Relaxed structures from a DFT study of these cases:
- a Ge dangling bond (backed by three Ge) with P in place of the Ge near the interface of Al2O3 on Ge(001)
- a Ge dangling bond (backed by three Ge) near the interface of Al2O3 on Ge(001)

They can include metastable forms and reference structures, such as a clean host or a free molecule. Learned potentials proposed many of the starting structures, and made any amorphous part.

A periodic cell (Al52Ge95H3O90P, charge -2), relaxed in r2SCAN:
241
Lattice="11.3521 0 0 0 11.3521 0 0.9681 0.4424 29.8057" pbc="T T T"
O 8.541 8.779 0.071
Ge 4.434 4.257 0.445
Ge 5.079 10.597 0.414
Ge 2.097 2.048 0.496
P 10.644 4.911 0.633
Ge 7.495 1.437 0.67
Ge 1.052 6.518 0.849
Ge 7.533 7.432 0.838
Ge 9.896 9.736 0.884
Ge 3.356 0.334 1.84
Ge 5.988 2.944 1.896
Ge 0.3 3.161 1.874
Ge 3.107 5.744 1.947
Ge 5.88 8.804 1.968
Ge 8.999 5.816 2.054
Ge 0.247 8.488 2.089
Ge 8.796 0.102 2.19
Ge 1.796 10.14 3.215
Ge 7.403 4.415 3.315
Ge 4.495 7.28 3.321
Ge 10.315 1.622 3.357
Ge 4.647 1.596 3.477
Ge 1.795 4.325 3.472
Ge 7.36 10.026 3.541
Ge 10.216 7.243 3.636
Ge 0.381 0.162 4.736
Ge 5.976 5.86 4.733
Ge 8.804 2.976 4.767
Ge 3.087 8.676 4.751
Ge 5.991 0.144 4.904
Ge 3.191 2.948 4.899
Ge 0.346 5.763 4.882
Ge 8.786 8.667 4.973
Ge 4.601 4.439 6.234
Ge 10.221 4.369 6.243
Ge 4.522 10.056 6.232
Ge 10.281 10.137 6.239
Ge 1.747 1.531 6.28
Ge 7.432 1.579 6.271
Ge 7.354 7.211 6.295
Ge 1.728 7.258 6.254
Ge 3.144 5.817 7.644
Ge 0.277 8.651 7.65
Ge 8.84 0.155 7.676
Ge 0.283 2.958 7.668
Ge 5.978 2.988 7.658
Ge 8.811 5.79 7.674
Ge 5.935 8.658 7.678
Ge 3.145 11.457 7.695
Ge 4.568 1.558 9.1
Ge 10.237 1.559 9.12
Ge 1.716 4.4 9.08
Ge 7.403 4.375 9.095
Ge 4.53 7.232 9.088
Ge 10.216 7.233 9.104
Ge 1.694 10.053 9.08
Ge 7.392 10.081 9.086
Ge 3.069 2.915 10.493
Ge 8.8 2.96 10.534
Ge 5.975 5.817 10.461
Ge 11.64 5.803 10.523
Ge 3.088 8.633 10.491
Ge 8.768 8.633 10.514
Ge 5.997 11.505 10.53
Ge 11.662 11.484 10.504
Ge 4.538 4.378 11.808
Ge 7.338 7.212 11.949
Ge 4.499 10.075 11.868
Ge 10.206 10.103 11.883
Ge 1.674 1.522 12.011
Ge 7.421 1.555 12.012
Ge 10.245 4.347 11.952
Ge 1.683 7.262 11.969
Ge 5.914 3.036 13.306
Ge 3.15 5.758 13.253
Ge 8.791 5.759 13.309
Ge 5.836 8.642 13.287
Ge 11.602 8.753 13.356
Ge 3.109 11.411 13.378
Ge 8.918 11.495 13.424
Ge 11.516 2.841 13.456
Ge 1.764 4.297 14.638
Ge 7.306 10.07 14.6
Ge 4.62 1.478 14.709
Ge 10.157 7.283 14.671
Ge 7.449 4.296 14.789
Ge 4.449 7.193 14.758
Ge 1.636 10.138 14.928
Ge 10.099 1.613 15.17
Ge 11.702 5.843 15.83
Ge 6.392 0.465 15.985
Ge 6.232 6.03 15.979
Ge 8.524 8.558 16.014
Ge 3.073 2.774 16.093
Ge 2.736 8.32 16.158
Ge 7.92 2.419 16.375
Ge 0.541 0.406 16.574
O 7.43 7.222 16.684
O 1.414 7.029 16.843
H 10.981 5.144 16.998
O 1.747 1.886 17.105
H 5.816 11.428 17.333
O 6.356 3.122 17.394
O 9.078 9.47 17.377
O 3.539 9.073 17.492
O 3.554 3.534 17.646
O 5.744 5.832 17.719
O 8.686 2.298 18.081
O 11.7 10.972 18.106
O 6.457 9.143 18.204
Al 5.225 4.206 18.388
Al 6.583 7.329 18.525
Al 1.828 3.122 18.567
Al 0.952 6.737 18.589
Al 4.76 9.157 18.686
O 1.653 5.068 18.828
Al 7.03 2.408 18.986
O 11.397 3.035 18.995
Al 8.322 9.355 18.98
O 1.244 8.29 19.233
O 5.748 1.288 19.254
O 10.718 6.184 19.342
O 8.114 7.559 19.394
Al 11.681 9.754 19.394
Al 9.847 2.204 19.539
O 5.046 7.663 19.581
O 6.603 3.956 19.739
O 4.349 4.759 19.829
O 10.039 9.148 19.838
O 4.44 10.382 19.925
Al 11.191 4.559 20.037
O 7.691 10.646 20.045
O 2.478 2.995 20.229
Al 6.007 11.282 20.214
Al 2.691 4.91 20.335
Al 9.76 7.421 20.324
O 8.082 1.878 20.365
O 10.243 0.685 20.566
O 9.755 3.724 20.69
O 1.344 10.685 20.707
Al 5.61 4.422 21.133
O 2.947 6.557 21.092
Al 3.084 10.469 21.089
O 1.043 4.955 21.297
Al 4.51 7.486 21.267
Al 8.522 11.66 21.355
Al 8.39 3.113 21.614
Al 11.605 0.437 21.656
O 5.638 6.118 21.708
O 11.153 7.377 21.719
O 8.762 6.969 21.821
Al 2.716 2.383 21.875
Al 1.381 6.611 21.922
O 3.441 0.646 22.019
O 3.499 8.985 22.008
O 6.26 11.515 21.993
O 4.563 3.292 22.068
O 6.239 8.511 22.111
O 0.958 1.891 22.326
O 7.256 4.215 22.349
Al 7.059 6.975 22.284
O 8.799 1.665 22.586
O 8.493 10.335 22.682
Al 4.904 0.602 23.061
Al 10.027 7.109 23.055
Al 6.753 9.865 23.115
O 11.263 10.892 23.164
O 2.569 3.252 23.495
O 1.707 6.716 23.585
Al 4.29 3.462 23.818
Al 3.842 9.071 23.765
O 5.102 10.378 23.865
O 7.387 6.447 23.956
Al 9.751 10.255 23.982
Al 0.89 2.696 24.053
Al 7.105 4.588 24.106
O 10.374 5.791 24.226
O 9.996 8.461 24.179
O 4.829 1.83 24.313
Al 8.857 1.836 24.297
O 10.288 2.896 24.425
O 4.436 7.599 24.371
O 5.298 4.778 24.527
O 7.37 2.768 24.584
O 2.58 10.02 24.648
Al 1.042 10.921 24.57
Al 12.122 5.935 24.724
O 7.138 9.125 24.838
O 9.02 11.57 25.007
O 1.317 1.241 25.056
O 0.862 4.247 25.174
Al 9.932 4.405 25.388
Al 4.905 6.357 25.438
Al 7.651 7.476 25.377
O 11.213 10.075 25.591
O 8.154 4.724 25.672
Al 10.718 8.272 25.948
Al 5.178 1.477 26.059
O 12.009 6.993 26.136
O 6.579 11.736 26.186
Al 7.308 3.254 26.343
Al 6.423 9.979 26.28
O 9.05 7.656 26.417
Al 3.242 10.151 26.381
O 3.727 0.585 26.457
O 6.347 6.894 26.466
O 2.77 3.112 26.626
O 3.764 5.906 26.705
Al 2.134 1.459 26.773
O 5.66 2.987 26.815
Al 8.395 11.685 26.756
O 8.513 2.155 26.921
O 4.875 9.59 26.935
Al 0.894 3.855 26.959
O 10.441 4.06 27.039
O 2.739 8.514 26.979
O 1.7 10.99 27.233
Al 2.119 6.845 27.286
O 7.92 9.969 27.327
O 11.941 2.181 27.485
Al 11.278 10.585 27.459
Al 3.458 4.373 27.581
O 9.992 11.753 27.583
O 10.725 8.917 27.662
Al 10.146 2.292 27.774
O 1.769 5.101 27.837
Al 8.995 8.686 27.967
Al 6.418 6.837 28.278
Al 3.854 8.602 28.453
O 6.332 5.198 28.863
O 8.009 7.488 28.903
H 5.596 10.51 28.883
O 2.631 1.41 28.969
O 2.5 7.328 28.998
O 5.224 7.76 29.049
Al 2.154 11.087 29.011
O 4.001 3.843 29.279
O 11.789 10.819 29.311
O 9.635 2.619 29.433
O 3.308 9.943 29.436
O 7.377 0.753 29.599

A periodic cell (Al52Ge95H3O90P, charge -1, net moment 1 μB), relaxed in r2SCAN:
241
Lattice="11.3521 0 0 0 11.3521 0 0.9681 0.4424 29.8057" pbc="T T T"
O 8.529 8.764 0.077
Ge 5.049 10.578 0.416
Ge 2.062 2.021 0.511
Ge 4.416 4.242 0.46
P 10.632 4.894 0.63
Ge 7.482 1.426 0.672
Ge 1.042 6.506 0.849
Ge 7.519 7.418 0.83
Ge 9.883 9.724 0.879
Ge 3.353 0.334 1.864
Ge 5.986 2.94 1.901
Ge 0.295 3.168 1.901
Ge 3.097 5.741 1.951
Ge 5.873 8.794 1.97
Ge 8.993 5.814 2.058
Ge 0.238 8.48 2.081
Ge 8.788 0.091 2.186
Ge 1.781 10.133 3.21
Ge 7.398 4.411 3.32
Ge 4.488 7.273 3.323
Ge 10.302 1.611 3.356
Ge 4.648 1.597 3.487
Ge 1.797 4.329 3.486
Ge 7.355 10.018 3.539
Ge 10.213 7.239 3.636
Ge 0.379 0.164 4.74
Ge 5.976 5.862 4.739
Ge 8.808 2.979 4.775
Ge 3.092 8.685 4.755
Ge 5.994 0.14 4.906
Ge 3.192 2.947 4.907
Ge 0.344 5.763 4.886
Ge 8.783 8.662 4.972
Ge 4.601 4.44 6.238
Ge 10.226 4.369 6.248
Ge 4.527 10.059 6.237
Ge 10.276 10.132 6.236
Ge 1.747 1.529 6.281
Ge 7.432 1.575 6.272
Ge 7.355 7.209 6.298
Ge 1.725 7.261 6.251
Ge 3.152 5.829 7.65
Ge 8.848 0.159 7.68
Ge 0.288 2.958 7.668
Ge 5.987 2.994 7.663
Ge 8.815 5.79 7.674
Ge 0.283 8.659 7.656
Ge 5.94 8.659 7.678
Ge 3.148 11.459 7.694
Ge 4.571 1.558 9.097
Ge 10.245 1.564 9.121
Ge 1.719 4.402 9.077
Ge 7.414 4.379 9.097
Ge 4.539 7.24 9.093
Ge 10.218 7.233 9.102
Ge 1.704 10.058 9.082
Ge 7.395 10.081 9.084
Ge 6.007 0.161 10.531
Ge 3.085 2.928 10.498
Ge 8.809 2.964 10.534
Ge 5.987 5.823 10.46
Ge 11.651 5.811 10.524
Ge 3.098 8.639 10.492
Ge 8.779 8.642 10.518
Ge 11.673 11.49 10.5
Ge 4.553 4.388 11.81
Ge 10.254 4.351 11.948
Ge 7.347 7.215 11.95
Ge 4.509 10.08 11.866
Ge 10.22 10.111 11.88
Ge 1.685 1.524 12.005
Ge 7.432 1.561 12.011
Ge 1.693 7.268 11.967
Ge 3.165 5.77 13.25
Ge 5.926 3.041 13.303
Ge 8.812 5.771 13.314
Ge 5.854 8.657 13.291
Ge 11.614 8.761 13.35
Ge 3.127 11.423 13.382
Ge 8.937 11.506 13.417
Ge 11.537 2.855 13.454
Ge 1.786 4.307 14.635
Ge 7.332 10.082 14.598
Ge 4.636 1.487 14.715
Ge 10.175 7.297 14.676
Ge 7.449 4.313 14.779
Ge 4.46 7.204 14.752
Ge 1.638 10.149 14.919
Ge 10.111 1.624 15.157
Ge 11.735 5.864 15.826
Ge 6.424 0.482 15.978
Ge 6.245 6.047 15.98
Ge 8.54 8.569 16.02
Ge 3.091 2.784 16.096
Ge 2.754 8.343 16.153
Ge 7.923 2.452 16.373
Ge 0.552 0.425 16.568
O 7.446 7.233 16.676
O 1.454 7.046 16.832
H 11.012 5.169 16.994
O 1.756 1.9 17.093
O 6.364 3.132 17.382
O 9.086 9.488 17.378
H 5.887 11.476 17.35
O 3.558 9.102 17.477
O 3.567 3.543 17.643
O 5.756 5.842 17.715
O 8.691 2.31 18.068
O 11.703 10.986 18.092
O 6.462 9.149 18.198
Al 5.233 4.216 18.39
Al 6.586 7.339 18.533
Al 1.83 3.135 18.567
Al 0.969 6.746 18.587
Al 4.767 9.167 18.686
O 1.668 5.078 18.815
Al 7.034 2.408 18.981
O 11.398 3.046 18.985
Al 8.331 9.363 18.983
O 5.756 1.282 19.234
O 1.253 8.307 19.21
O 10.73 6.195 19.334
O 8.122 7.567 19.39
Al 11.685 9.767 19.387
Al 9.852 2.21 19.536
O 5.047 7.67 19.576
O 6.6 3.954 19.733
O 4.352 4.766 19.826
O 10.046 9.155 19.835
O 4.441 10.387 19.925
Al 11.188 4.567 20.034
O 7.691 10.649 20.045
O 2.48 3 20.224
Al 6.007 11.288 20.217
Al 2.695 4.916 20.333
Al 9.768 7.427 20.325
O 8.089 1.88 20.355
O 10.246 0.688 20.558
O 9.754 3.729 20.685
O 1.344 10.69 20.7
Al 5.61 4.421 21.134
O 2.946 6.564 21.088
Al 3.083 10.471 21.088
O 1.046 4.958 21.288
Al 4.513 7.491 21.265
Al 8.527 11.659 21.352
Al 8.391 3.114 21.61
Al 11.604 0.436 21.654
O 5.639 6.119 21.702
O 11.154 7.376 21.719
O 8.762 6.969 21.817
Al 2.711 2.385 21.872
Al 1.383 6.609 21.925
O 3.437 0.648 22.018
O 3.498 8.986 22.006
O 6.254 11.519 21.993
O 4.558 3.293 22.065
O 6.233 8.51 22.11
O 0.952 1.892 22.322
O 7.251 4.21 22.344
Al 7.059 6.974 22.282
O 8.799 1.665 22.58
O 8.489 10.333 22.679
Al 4.897 0.601 23.063
Al 10.025 7.102 23.055
Al 6.749 9.864 23.114
O 11.259 10.886 23.158
O 2.562 3.251 23.494
O 1.706 6.705 23.588
Al 4.283 3.459 23.816
Al 3.839 9.066 23.764
O 5.097 10.376 23.866
O 7.383 6.44 23.954
Al 9.746 10.249 23.978
Al 0.884 2.692 24.051
Al 7.099 4.583 24.104
O 10.371 5.784 24.228
O 9.992 8.455 24.178
O 4.817 1.828 24.316
Al 8.851 1.831 24.291
O 10.281 2.891 24.426
O 4.428 7.596 24.381
O 5.292 4.774 24.527
O 7.361 2.76 24.582
O 2.574 10.009 24.65
Al 1.036 10.91 24.563
Al 12.119 5.924 24.726
O 7.128 9.119 24.838
O 9.012 11.565 25.004
O 1.31 1.232 25.051
O 0.859 4.238 25.181
Al 9.924 4.399 25.391
Al 4.894 6.346 25.441
Al 7.639 7.468 25.375
O 11.206 10.068 25.588
O 8.146 4.716 25.673
Al 10.711 8.26 25.945
Al 5.164 1.471 26.061
O 12.005 6.981 26.141
O 6.567 11.73 26.186
Al 7.295 3.245 26.34
Al 6.41 9.972 26.278
O 9.04 7.644 26.413
Al 3.233 10.138 26.379
O 3.715 0.574 26.462
O 6.336 6.886 26.47
O 2.762 3.095 26.639
O 3.76 5.889 26.717
Al 8.383 11.678 26.749
Al 2.118 1.444 26.758
O 5.646 2.983 26.821
O 8.498 2.147 26.927
O 4.867 9.585 26.95
Al 0.888 3.842 26.964
O 10.433 4.05 27.044
O 2.734 8.502 26.989
O 1.689 10.976 27.233
Al 2.116 6.83 27.289
O 7.907 9.961 27.328
Al 11.262 10.575 27.449
O 11.931 2.166 27.485
Al 3.456 4.352 27.593
O 9.978 11.744 27.582
O 10.71 8.909 27.66
Al 10.134 2.282 27.771
O 1.766 5.084 27.851
Al 8.98 8.673 27.954
Al 6.399 6.828 28.28
Al 3.849 8.597 28.458
O 6.292 5.189 28.871
O 7.999 7.471 28.902
H 5.566 10.508 28.879
O 2.609 1.387 28.994
O 2.495 7.314 29.004
Al 2.137 11.064 29.006
O 5.22 7.76 29.066
O 3.977 3.807 29.319
O 11.772 10.805 29.309
O 9.622 2.604 29.436
O 3.291 9.928 29.454
O 7.344 0.745 29.626

A periodic cell (Al52Ge95H3O90P), relaxed in r2SCAN:
241
Lattice="11.3521 0 0 0 11.3521 0 0.9681 0.4424 29.8057" pbc="T T T"
O 8.52 8.747 0.086
Ge 5.023 10.556 0.421
Ge 2.032 1.992 0.527
Ge 4.401 4.224 0.475
P 10.623 4.873 0.627
Ge 7.471 1.412 0.675
Ge 7.509 7.401 0.824
Ge 1.033 6.49 0.85
Ge 9.873 9.709 0.876
Ge 3.349 0.328 1.887
Ge 5.982 2.93 1.907
Ge 0.292 3.168 1.927
Ge 3.089 5.734 1.955
Ge 5.869 8.78 1.975
Ge 8.988 5.807 2.062
Ge 0.231 8.468 2.076
Ge 8.781 0.078 2.183
Ge 1.768 10.119 3.21
Ge 7.392 4.402 3.326
Ge 4.48 7.262 3.326
Ge 10.29 1.597 3.358
Ge 4.649 1.593 3.498
Ge 1.799 4.328 3.499
Ge 7.352 10.007 3.54
Ge 10.21 7.23 3.637
Ge 0.377 0.16 4.747
Ge 5.975 5.859 4.745
Ge 8.812 2.979 4.785
Ge 3.098 8.689 4.762
Ge 5.996 0.133 4.909
Ge 3.192 2.942 4.915
Ge 0.342 5.759 4.891
Ge 8.78 8.652 4.971
Ge 4.599 4.435 6.242
Ge 4.531 10.058 6.243
Ge 10.271 10.123 6.234
Ge 1.746 1.524 6.284
Ge 7.43 1.568 6.275
Ge 10.23 4.366 6.256
Ge 7.356 7.205 6.301
Ge 1.721 7.258 6.251
Ge 8.856 0.161 7.687
Ge 0.294 2.956 7.67
Ge 5.997 2.998 7.67
Ge 3.16 5.838 7.658
Ge 8.819 5.789 7.675
Ge 0.29 8.665 7.665
Ge 5.946 8.657 7.679
Ge 3.152 11.459 7.694
Ge 4.574 1.555 9.094
Ge 10.252 1.567 9.124
Ge 1.723 4.401 9.076
Ge 7.425 4.381 9.101
Ge 4.549 7.245 9.099
Ge 10.22 7.231 9.102
Ge 1.714 10.06 9.086
Ge 7.399 10.078 9.084
Ge 6.019 0.167 10.533
Ge 3.103 2.94 10.504
Ge 8.819 2.967 10.536
Ge 6.001 5.827 10.462
Ge 11.663 5.818 10.526
Ge 3.108 8.644 10.496
Ge 8.793 8.65 10.524
Ge 11.684 11.494 10.499
Ge 4.571 4.396 11.815
Ge 10.265 4.352 11.945
Ge 4.521 10.083 11.865
Ge 10.236 10.117 11.88
Ge 1.697 1.526 12
Ge 7.445 1.565 12.012
Ge 7.359 7.216 11.951
Ge 1.706 7.273 11.967
Ge 3.183 5.78 13.249
Ge 5.94 3.043 13.304
Ge 8.836 5.783 13.32
Ge 5.876 8.672 13.298
Ge 11.628 8.767 13.347
Ge 3.149 11.434 13.388
Ge 8.958 11.516 13.413
Ge 11.562 2.867 13.453
Ge 1.81 4.315 14.634
Ge 7.362 10.093 14.598
Ge 4.655 1.494 14.724
Ge 4.476 7.213 14.749
Ge 10.198 7.309 14.683
Ge 7.454 4.329 14.771
Ge 1.643 10.158 14.912
Ge 10.127 1.634 15.148
Ge 11.769 5.881 15.826
Ge 6.455 0.494 15.977
Ge 6.261 6.063 15.984
Ge 8.56 8.579 16.028
Ge 3.111 2.793 16.101
Ge 2.773 8.361 16.15
Ge 7.925 2.482 16.375
Ge 0.567 0.442 16.564
O 7.468 7.241 16.67
O 1.494 7.059 16.825
H 11.043 5.186 16.991
O 1.768 1.912 17.084
O 6.372 3.14 17.373
O 9.097 9.504 17.381
H 5.951 11.522 17.372
O 3.576 9.128 17.464
O 3.581 3.551 17.643
O 5.772 5.851 17.714
O 8.698 2.323 18.057
O 11.709 10.997 18.081
O 6.468 9.151 18.193
Al 5.242 4.226 18.394
Al 6.591 7.347 18.545
Al 1.835 3.145 18.57
Al 0.987 6.755 18.589
Al 4.775 9.174 18.688
O 1.681 5.085 18.808
Al 7.04 2.408 18.979
O 11.403 3.054 18.979
Al 8.341 9.368 18.988
O 5.768 1.272 19.215
O 1.265 8.323 19.191
O 10.744 6.203 19.329
O 8.132 7.573 19.389
Al 11.691 9.777 19.382
Al 9.859 2.214 19.535
O 5.05 7.675 19.575
O 6.598 3.95 19.729
O 4.357 4.773 19.826
O 10.055 9.16 19.834
O 4.444 10.391 19.927
Al 11.19 4.574 20.033
O 7.693 10.65 20.048
O 2.484 3.003 20.222
Al 6.01 11.29 20.22
O 8.097 1.882 20.347
Al 2.701 4.92 20.335
Al 9.777 7.431 20.328
O 10.251 0.688 20.552
O 9.758 3.733 20.682
O 1.347 10.694 20.695
Al 5.613 4.419 21.137
O 2.948 6.569 21.088
Al 3.084 10.471 21.09
O 1.051 4.959 21.283
Al 4.518 7.494 21.268
Al 8.532 11.657 21.351
Al 8.396 3.113 21.609
Al 11.605 0.434 21.654
O 5.644 6.118 21.699
O 11.158 7.373 21.721
O 8.765 6.968 21.816
Al 2.708 2.385 21.872
Al 1.388 6.606 21.931
O 3.434 0.648 22.02
O 3.498 8.986 22.007
O 6.25 11.521 21.995
O 4.555 3.294 22.065
O 6.229 8.506 22.112
O 0.949 1.891 22.321
O 7.249 4.203 22.342
Al 7.062 6.972 22.284
O 8.801 1.662 22.576
O 8.486 10.33 22.679
Al 4.893 0.599 23.067
Al 10.027 7.095 23.057
Al 6.745 9.862 23.115
O 11.255 10.879 23.156
O 2.558 3.248 23.496
O 1.706 6.694 23.595
Al 4.279 3.456 23.816
Al 3.837 9.061 23.764
O 5.094 10.373 23.87
O 7.381 6.433 23.954
Al 9.742 10.241 23.977
Al 0.879 2.687 24.051
Al 7.096 4.576 24.103
O 10.369 5.775 24.232
O 9.99 8.447 24.18
O 4.809 1.824 24.321
Al 8.847 1.825 24.289
O 10.276 2.884 24.43
O 4.423 7.592 24.391
O 5.289 4.768 24.529
O 7.355 2.751 24.582
Al 1.032 10.898 24.56
Al 12.117 5.912 24.731
O 2.57 9.997 24.653
O 7.121 9.112 24.841
O 1.304 1.22 25.048
O 9.006 11.559 25.003
O 0.857 4.227 25.19
Al 9.918 4.391 25.397
Al 4.886 6.336 25.445
Al 7.629 7.459 25.375
O 11.202 10.059 25.589
O 8.139 4.706 25.677
Al 10.707 8.247 25.944
Al 5.152 1.464 26.064
O 12.002 6.967 26.149
O 6.556 11.723 26.19
Al 7.286 3.235 26.339
Al 6.399 9.964 26.278
O 9.032 7.631 26.411
Al 3.226 10.124 26.381
O 3.706 0.561 26.467
O 6.327 6.878 26.476
Al 2.105 1.428 26.747
O 2.757 3.077 26.651
O 3.757 5.872 26.728
Al 8.373 11.669 26.744
O 5.634 2.978 26.828
O 8.485 2.137 26.935
Al 0.884 3.829 26.971
O 2.73 8.489 27
O 4.86 9.577 26.966
O 10.428 4.037 27.051
O 1.68 10.961 27.236
Al 2.114 6.812 27.293
O 7.895 9.951 27.332
Al 11.249 10.565 27.443
O 11.924 2.15 27.489
Al 3.457 4.33 27.602
O 9.966 11.733 27.585
O 10.698 8.899 27.661
Al 10.125 2.27 27.77
O 1.766 5.066 27.867
Al 8.967 8.659 27.944
Al 6.383 6.817 28.283
Al 3.846 8.589 28.466
O 6.258 5.178 28.879
O 7.991 7.454 28.902
H 5.537 10.503 28.879
O 2.591 1.362 29.017
O 2.493 7.297 29.012
Al 2.123 11.04 29.004
O 5.217 7.757 29.084
O 11.759 10.789 29.31
O 9.612 2.587 29.442
O 3.958 3.772 29.358
O 3.277 9.911 29.474
O 7.316 0.732 29.655
